Relaxed structures from a DFT study of Ni(PF3)2 adsorbed on Ni-terminated δ-Ni2Si(100) (axes b < a < c)

They can include metastable forms and reference structures, such as a clean host or a free molecule. Learned potentials proposed many of the starting structures, and made any amorphous part.

A slab (F6Ni49P2Si24), relaxed in rev-vdW-DF2 with the first 32 atoms held:
81
Lattice="10.2355 0 0 -0.551 10.2207 0 0 0 25" pbc="T T F"
Ni 0.311 1.679 6
Ni 7.85 4.234 6
Ni 5.154 6.789 6
Ni 2.457 9.344 6
Ni 4.737 0.949 6.646
Ni 2.041 3.504 6.646
Ni 9.58 6.059 6.646
Ni 6.883 8.614 6.646
Si 9.008 0.055 6.872
Si 6.311 2.61 6.872
Si 3.615 5.165 6.872
Si 0.918 7.72 6.872
Si 2.542 1.332 7.232
Si -0.155 3.887 7.232
Si 7.384 6.443 7.232
Si 4.687 8.998 7.232
Ni 8.507 2.226 7.459
Ni 5.81 4.782 7.459
Ni 3.114 7.337 7.459
Ni 0.417 9.892 7.459
Ni 6.777 0.401 8.104
Ni 4.081 2.956 8.104
Ni 1.384 5.511 8.104
Ni 8.923 8.067 8.104
Ni 0.762 2.154 8.508
Ni 8.3 4.709 8.508
Ni 5.604 7.264 8.508
Ni 2.907 9.819 8.508
Ni 9.268 0.329 9.154
Ni 6.571 2.884 9.154
Ni 3.874 5.439 9.154
Ni 1.178 7.994 9.154
Si 5.004 1.207 9.323
Si 2.286 3.761 9.285
Si 9.823 6.34 9.322
Si 7.141 8.887 9.348
Si 8.736 2.47 9.791
Si 6.051 5.021 9.778
Si 3.339 7.589 9.778
Si 0.648 10.134 9.79
Ni 2.783 1.572 9.912
Ni 0.073 4.142 9.908
Ni 7.618 6.694 9.939
Ni 4.925 9.245 9.939
Ni 7.218 0.838 10.542
Ni 9.335 8.531 10.542
Ni 4.549 3.345 10.566
Ni 1.745 6 10.572
Ni 5.198 6.838 11.014
Ni 0.356 1.725 11.057
Ni 7.857 4.274 11.067
Ni 2.497 9.352 11.067
Ni 2.022 3.484 11.509
Ni 4.72 0.926 11.558
Ni 9.557 6.04 11.556
Ni 6.865 8.596 11.585
Si 3.596 5.144 11.7
Si 2.543 1.326 12.236
Ni 8.497 2.205 12.237
Si 6.264 2.559 12.199
Si -0.162 3.885 12.226
Si 0.873 7.671 12.188
Ni 0.398 9.882 12.236
Ni 5.773 4.789 12.33
Si 7.364 6.431 12.275
Ni 3.123 7.297 12.338
Si 4.676 8.976 12.275
Si 8.391 10.206 12.284
Ni 6.743 0.376 12.892
Ni 8.902 8.031 12.89
Ni 4.073 2.922 12.972
Ni 1.35 5.497 12.982
Ni 3.647 5.188 13.834
P 4.159 2.821 15.031
P 1.146 5.592 15.031
F 4.919 1.538 15.582
F 0.166 6.707 15.588
F 0.539 4.367 15.814
F 2.85 2.658 15.899
F 4.92 3.866 15.962
F 2.346 5.907 16.043

A slab (F6Ni49P2Si24), relaxed in rev-vdW-DF2 with the first 32 atoms held:
81
Lattice="10.2355 0 0 -0.551 10.2207 0 0 0 25" pbc="T T F"
Ni 0.311 1.679 6
Ni 7.85 4.234 6
Ni 5.154 6.789 6
Ni 2.457 9.344 6
Ni 4.737 0.949 6.646
Ni 2.041 3.504 6.646
Ni 9.58 6.059 6.646
Ni 6.883 8.614 6.646
Si 9.008 0.055 6.872
Si 6.311 2.61 6.872
Si 3.615 5.165 6.872
Si 0.918 7.72 6.872
Si 2.542 1.332 7.232
Si -0.155 3.887 7.232
Si 7.384 6.443 7.232
Si 4.687 8.998 7.232
Ni 8.507 2.226 7.459
Ni 5.81 4.782 7.459
Ni 3.114 7.337 7.459
Ni 0.417 9.892 7.459
Ni 6.777 0.401 8.104
Ni 4.081 2.956 8.104
Ni 1.384 5.511 8.104
Ni 8.923 8.067 8.104
Ni 0.762 2.154 8.508
Ni 8.3 4.709 8.508
Ni 5.604 7.264 8.508
Ni 2.907 9.819 8.508
Ni 9.268 0.329 9.154
Ni 6.571 2.884 9.154
Ni 3.874 5.439 9.154
Ni 1.178 7.994 9.154
Si 5.003 1.212 9.333
Si 2.286 3.763 9.297
Si 9.825 6.336 9.334
Si 7.143 8.888 9.352
Si 8.734 2.47 9.793
Si 6.049 5.02 9.785
Si 3.346 7.591 9.771
Si 0.649 10.128 9.795
Ni 2.776 1.567 9.92
Ni 0.074 4.142 9.92
Ni 7.619 6.694 9.938
Ni 4.925 9.25 9.937
Ni 7.209 0.837 10.541
Ni 4.537 3.349 10.548
Ni 1.767 6.018 10.544
Ni 9.342 8.52 10.545
Ni 5.196 6.845 11.018
Ni 0.343 1.715 11.054
Ni 7.868 4.282 11.057
Ni 2.505 9.33 11.083
Ni 2.01 3.472 11.52
Ni 4.712 0.937 11.572
Ni 9.564 6.036 11.572
Ni 6.867 8.596 11.588
Si 3.593 5.13 11.74
Ni 8.477 2.206 12.226
Si 0.871 7.652 12.227
Ni 0.403 9.872 12.229
Si 2.539 1.327 12.252
Si 6.24 2.555 12.255
Si -0.167 3.877 12.257
Ni 5.779 4.785 12.284
Si 7.373 6.432 12.278
Si 4.673 8.986 12.263
Si 8.396 10.209 12.285
Ni 3.127 7.274 12.363
Ni 6.744 0.373 12.899
Ni 1.38 5.454 12.901
Ni 8.904 8.03 12.898
Ni 4.044 2.956 12.958
Ni 3.573 5.109 13.984
P 3.958 2.957 15.065
F 4.343 1.454 15.467
P 2.969 6.35 15.523
F 3.424 7.865 15.529
F 1.422 6.592 15.767
F 2.633 2.988 15.936
F 4.992 3.612 16.074
F 3.362 6.012 17.015

A slab (F6Ni49P2Si24), relaxed in rev-vdW-DF2 with the first 32 atoms held:
81
Lattice="10.2355 0 0 -0.551 10.2207 0 0 0 25" pbc="T T F"
Ni 0.311 1.679 6
Ni 7.85 4.234 6
Ni 5.154 6.789 6
Ni 2.457 9.344 6
Ni 4.737 0.949 6.646
Ni 2.041 3.504 6.646
Ni 9.58 6.059 6.646
Ni 6.883 8.614 6.646
Si 9.008 0.055 6.872
Si 6.311 2.61 6.872
Si 3.615 5.165 6.872
Si 0.918 7.72 6.872
Si 2.542 1.332 7.232
Si -0.155 3.887 7.232
Si 7.384 6.443 7.232
Si 4.687 8.998 7.232
Ni 8.507 2.226 7.459
Ni 5.81 4.782 7.459
Ni 3.114 7.337 7.459
Ni 0.417 9.892 7.459
Ni 6.777 0.401 8.104
Ni 4.081 2.956 8.104
Ni 1.384 5.511 8.104
Ni 8.923 8.067 8.104
Ni 0.762 2.154 8.508
Ni 8.3 4.709 8.508
Ni 5.604 7.264 8.508
Ni 2.907 9.819 8.508
Ni 9.268 0.329 9.154
Ni 6.571 2.884 9.154
Ni 3.874 5.439 9.154
Ni 1.178 7.994 9.154
Si 4.995 1.221 9.348
Si 2.308 3.762 9.323
Si 9.824 6.318 9.285
Si 7.127 8.894 9.323
Si 8.738 2.469 9.791
Si 6.04 5.026 9.79
Si 3.353 7.576 9.778
Si 0.643 10.145 9.778
Ni 2.78 1.579 9.939
Ni 0.087 4.128 9.908
Ni 7.611 6.696 9.912
Ni 4.922 9.248 9.939
Ni 7.189 0.864 10.542
Ni 4.522 3.392 10.542
Ni 1.853 5.898 10.572
Ni 9.285 8.555 10.566
Ni 2.503 9.391 11.014
Ni 0.35 1.687 11.067
Ni 7.894 4.28 11.057
Ni 5.158 6.83 11.067
Ni 9.561 6.039 11.509
Ni 4.72 0.93 11.585
Ni 2.023 3.48 11.556
Ni 6.861 8.596 11.557
Si 0.898 7.7 11.701
Si 8.959 0.004 12.201
Ni 8.486 2.215 12.238
Si -0.157 3.88 12.227
Ni 5.801 4.761 12.236
Si 3.567 5.117 12.187
Si 7.378 6.443 12.234
Si 2.531 1.311 12.275
Si 6.245 2.54 12.284
Ni 3.073 7.344 12.338
Si 4.666 8.985 12.275
Ni 0.426 9.855 12.331
Ni 6.754 0.365 12.892
Ni 4.046 2.933 12.89
Ni 1.371 5.476 12.982
Ni 8.889 8.055 12.972
Ni 0.938 7.753 13.835
P 1.486 5.287 15.031
P 8.768 8.122 15.03
F 2.66 4.378 15.588
F 7.441 8.803 15.578
F 0.303 4.61 15.822
F 8.676 6.799 15.888
F 1.732 6.508 16.038
F -0.472 8.934 15.972

A slab (F6Ni49P2Si24), relaxed in rev-vdW-DF2 with the first 32 atoms held:
81
Lattice="10.2355 0 0 -0.551 10.2207 0 0 0 25" pbc="T T F"
Ni 0.311 1.679 6
Ni 7.85 4.234 6
Ni 5.154 6.789 6
Ni 2.457 9.344 6
Ni 4.737 0.949 6.646
Ni 2.041 3.504 6.646
Ni 9.58 6.059 6.646
Ni 6.883 8.614 6.646
Si 9.008 0.055 6.872
Si 6.311 2.61 6.872
Si 3.615 5.165 6.872
Si 0.918 7.72 6.872
Si 2.542 1.332 7.232
Si -0.155 3.887 7.232
Si 7.384 6.443 7.232
Si 4.687 8.998 7.232
Ni 8.507 2.226 7.459
Ni 5.81 4.782 7.459
Ni 3.114 7.337 7.459
Ni 0.417 9.892 7.459
Ni 6.777 0.401 8.104
Ni 4.081 2.956 8.104
Ni 1.384 5.511 8.104
Ni 8.923 8.067 8.104
Ni 0.762 2.154 8.508
Ni 8.3 4.709 8.508
Ni 5.604 7.264 8.508
Ni 2.907 9.819 8.508
Ni 9.268 0.329 9.154
Ni 6.571 2.884 9.154
Ni 3.874 5.439 9.154
Ni 1.178 7.994 9.154
Si 4.997 1.219 9.322
Si 9.835 6.335 9.307
Si 7.139 8.887 9.339
Si 2.303 3.776 9.353
Si 8.738 2.463 9.783
Si 6.032 5.019 9.788
Si 3.337 7.568 9.793
Si 0.643 10.139 9.782
Ni 2.78 1.581 9.932
Ni 0.082 4.139 9.915
Ni 7.612 6.687 9.917
Ni 4.919 9.238 9.92
Ni 7.207 0.838 10.539
Ni 9.329 8.526 10.538
Ni 4.494 3.398 10.556
Ni 1.809 5.937 10.577
Ni 0.372 1.746 11.029
Ni 7.885 4.257 11.051
Ni 5.179 6.82 11.056
Ni 2.481 9.374 11.053
Ni 4.723 0.904 11.539
Ni 9.541 6.047 11.519
Ni 2.025 3.506 11.598
Ni 6.857 8.583 11.571
Si 0.846 7.697 12.137
Ni 8.513 2.181 12.221
Si 6.285 2.523 12.201
Si -0.184 3.888 12.239
Ni 5.79 4.743 12.218
Si 7.363 6.42 12.244
Ni 3.082 7.305 12.241
Ni 0.376 9.903 12.215
Si 2.539 1.327 12.268
Si 3.556 5.095 12.274
Si 4.668 8.969 12.251
Si 8.372 10.183 12.288
Ni 6.729 0.355 12.897
Ni 4.125 2.831 12.922
Ni 8.893 8.014 12.895
Ni 1.226 5.551 12.976
Ni 2.547 4.061 14.133
P 1.147 5.626 15.127
F -0.061 6.671 15.334
P 3.833 3.448 15.627
F 5.223 4.189 15.74
F 4.34 1.961 15.829
F 2.16 6.428 16.041
F 0.549 4.587 16.17
F 3.353 3.675 17.117

A slab (F6Ni49P2Si24), relaxed in rev-vdW-DF2 with the first 32 atoms held:
81
Lattice="10.2355 0 0 -0.551 10.2207 0 0 0 25" pbc="T T F"
Ni 0.311 1.679 6
Ni 7.85 4.234 6
Ni 5.154 6.789 6
Ni 2.457 9.344 6
Ni 4.737 0.949 6.646
Ni 2.041 3.504 6.646
Ni 9.58 6.059 6.646
Ni 6.883 8.614 6.646
Si 9.008 0.055 6.872
Si 6.311 2.61 6.872
Si 3.615 5.165 6.872
Si 0.918 7.72 6.872
Si 2.542 1.332 7.232
Si -0.155 3.887 7.232
Si 7.384 6.443 7.232
Si 4.687 8.998 7.232
Ni 8.507 2.226 7.459
Ni 5.81 4.782 7.459
Ni 3.114 7.337 7.459
Ni 0.417 9.892 7.459
Ni 6.777 0.401 8.104
Ni 4.081 2.956 8.104
Ni 1.384 5.511 8.104
Ni 8.923 8.067 8.104
Ni 0.762 2.154 8.508
Ni 8.3 4.709 8.508
Ni 5.604 7.264 8.508
Ni 2.907 9.819 8.508
Ni 9.268 0.329 9.154
Ni 6.571 2.884 9.154
Ni 3.874 5.439 9.154
Ni 1.178 7.994 9.154
Si 2.296 3.778 9.321
Si 9.838 6.33 9.338
Si 7.144 8.884 9.306
Si 4.995 1.225 9.354
Si 8.727 2.462 9.793
Si 6.036 5.016 9.787
Si 3.337 7.581 9.783
Si 0.651 10.131 9.782
Ni 2.777 1.583 9.932
Ni 0.073 4.132 9.92
Ni 7.616 6.684 9.917
Ni 4.926 9.248 9.915
Ni 1.797 5.965 10.539
Ni 9.36 8.497 10.538
Ni 7.179 0.848 10.577
Ni 4.5 3.393 10.555
Ni 5.174 6.826 11.05
Ni 2.521 9.409 11.03
Ni 0.34 1.704 11.052
Ni 7.878 4.26 11.057
Ni 1.996 3.488 11.538
Ni 6.874 8.574 11.519
Ni 4.739 0.934 11.6
Ni 9.549 6.032 11.571
Si 8.437 10.2 12.14
Ni 8.479 2.191 12.242
Ni 5.77 4.762 12.217
Si 3.527 5.133 12.199
Si 7.363 6.42 12.244
Ni 3.067 7.341 12.221
Si 4.69 8.968 12.239
Ni 0.429 9.851 12.215
Si 2.535 1.329 12.269
Si 6.249 2.551 12.259
Si -0.184 3.866 12.251
Si 0.83 7.631 12.287
Ni 3.952 2.994 12.92
Ni 1.34 5.461 12.897
Ni 8.872 8.032 12.895
Ni 6.825 0.245 12.976
Ni 5.292 1.513 14.134
P 6.898 0.167 15.129
F 7.427 9.21 15.332
P 4.635 2.792 15.617
F 5.314 4.214 15.7
F 3.129 3.235 15.831
F 7.671 1.201 16.044
F 5.327 9.758 16.173
F 4.901 2.345 17.112

A slab (F6Ni49P2Si24), relaxed in rev-vdW-DF2 with the first 32 atoms held:
81
Lattice="10.2355 0 0 -0.551 10.2207 0 0 0 25" pbc="T T F"
Ni 0.311 1.679 6
Ni 7.85 4.234 6
Ni 5.154 6.789 6
Ni 2.457 9.344 6
Ni 4.737 0.949 6.646
Ni 2.041 3.504 6.646
Ni 9.58 6.059 6.646
Ni 6.883 8.614 6.646
Si 9.008 0.055 6.872
Si 6.311 2.61 6.872
Si 3.615 5.165 6.872
Si 0.918 7.72 6.872
Si 2.542 1.332 7.232
Si -0.155 3.887 7.232
Si 7.384 6.443 7.232
Si 4.687 8.998 7.232
Ni 8.507 2.226 7.459
Ni 5.81 4.782 7.459
Ni 3.114 7.337 7.459
Ni 0.417 9.892 7.459
Ni 6.777 0.401 8.104
Ni 4.081 2.956 8.104
Ni 1.384 5.511 8.104
Ni 8.923 8.067 8.104
Ni 0.762 2.154 8.508
Ni 8.3 4.709 8.508
Ni 5.604 7.264 8.508
Ni 2.907 9.819 8.508
Ni 9.268 0.329 9.154
Ni 6.571 2.884 9.154
Ni 3.874 5.439 9.154
Ni 1.178 7.994 9.154
Si 4.995 1.221 9.347
Si 2.308 3.762 9.322
Si 9.825 6.317 9.283
Si 7.126 8.895 9.322
Si 8.738 2.468 9.79
Si 6.039 5.025 9.791
Si 3.354 7.576 9.778
Si 0.643 10.144 9.778
Ni 2.779 1.58 9.938
Ni 0.087 4.127 9.911
Ni 7.611 6.697 9.907
Ni 4.921 9.249 9.939
Ni 7.189 0.865 10.542
Ni 4.521 3.393 10.542
Ni 1.853 5.899 10.568
Ni 9.283 8.556 10.573
Ni 2.501 9.392 11.014
Ni 0.352 1.685 11.068
Ni 7.894 4.279 11.057
Ni 5.159 6.828 11.067
Ni 9.561 6.04 11.507
Ni 4.72 0.93 11.584
Ni 2.024 3.48 11.556
Ni 6.859 8.595 11.556
Si 0.9 7.7 11.698
Si 8.962 0.004 12.188
Ni 8.488 2.215 12.237
Si -0.155 3.881 12.232
Ni 5.8 4.76 12.238
Si 3.567 5.114 12.204
Si 7.377 6.439 12.224
Si 2.53 1.309 12.274
Si 6.246 2.54 12.284
Ni 3.076 7.344 12.333
Si 4.666 8.986 12.275
Ni 0.426 9.852 12.34
Ni 6.756 0.365 12.889
Ni 4.047 2.931 12.892
Ni 1.373 5.476 12.972
Ni 8.889 8.05 12.983
Ni 0.955 7.746 13.83
P 1.422 5.332 15.028
P 8.676 8.146 15.03
F 2.144 4.027 15.575
F 7.725 9.282 15.592
F 8.037 6.932 15.806
F 0.092 5.186 15.867
F 2.183 6.351 15.985
F -0.351 8.422 16.044

A slab (F6Ni49P2Si24), relaxed in rev-vdW-DF2 with the first 32 atoms held:
81
Lattice="10.2355 0 0 -0.551 10.2207 0 0 0 25" pbc="T T F"
Ni 0.311 1.679 6
Ni 7.85 4.234 6
Ni 5.154 6.789 6
Ni 2.457 9.344 6
Ni 4.737 0.949 6.646
Ni 2.041 3.504 6.646
Ni 9.58 6.059 6.646
Ni 6.883 8.614 6.646
Si 9.008 0.055 6.872
Si 6.311 2.61 6.872
Si 3.615 5.165 6.872
Si 0.918 7.72 6.872
Si 2.542 1.332 7.232
Si -0.155 3.887 7.232
Si 7.384 6.443 7.232
Si 4.687 8.998 7.232
Ni 8.507 2.226 7.459
Ni 5.81 4.782 7.459
Ni 3.114 7.337 7.459
Ni 0.417 9.892 7.459
Ni 6.777 0.401 8.104
Ni 4.081 2.956 8.104
Ni 1.384 5.511 8.104
Ni 8.923 8.067 8.104
Ni 0.762 2.154 8.508
Ni 8.3 4.709 8.508
Ni 5.604 7.264 8.508
Ni 2.907 9.819 8.508
Ni 9.268 0.329 9.154
Ni 6.571 2.884 9.154
Ni 3.874 5.439 9.154
Ni 1.178 7.994 9.154
Si 2.309 3.779 9.349
Si 9.842 6.332 9.332
Si 7.137 8.891 9.341
Si 5.001 1.224 9.367
Si 3.359 7.611 9.687
Si 8.742 2.476 9.786
Si 6.022 5.025 9.804
Si 0.657 10.131 9.792
Ni 2.778 1.575 9.937
Ni 0.105 4.153 9.922
Ni 7.611 6.682 9.924
Ni 4.921 9.254 9.954
Ni 7.193 0.844 10.539
Ni 9.32 8.518 10.534
Ni 4.521 3.375 10.552
Ni 1.918 6.042 10.622
Ni 0.352 1.729 11.043
Ni 7.882 4.284 11.035
Ni 5.003 6.802 11.053
Ni 2.516 9.249 11.091
Ni 4.691 0.907 11.606
Ni 2.027 3.493 11.577
Ni 9.578 6.024 11.563
Ni 6.858 8.56 11.557
Si 0.884 7.657 12.121
Ni 8.47 2.203 12.208
Ni 5.778 4.749 12.245
Si 7.419 6.384 12.248
Ni 0.402 9.874 12.194
Si 8.395 10.204 12.22
Si 2.519 1.32 12.271
Si 6.224 2.53 12.29
Si -0.172 3.863 12.251
Si 3.556 5.109 12.267
Si 4.658 8.981 12.299
Ni 3.087 7.323 12.761
Ni 6.76 0.354 12.891
Ni 4.025 2.924 12.918
Ni 1.331 5.453 12.93
Ni 8.939 8.035 12.88
Ni 5.605 7.124 13.393
P 2.769 7.381 14.807
P 6.495 7.161 15.27
F 7.98 7.764 15.334
F 1.293 7.312 15.391
F 3.203 8.681 15.593
F 3.393 6.295 15.775
F 6.804 5.809 16.023
F 5.92 7.972 16.497
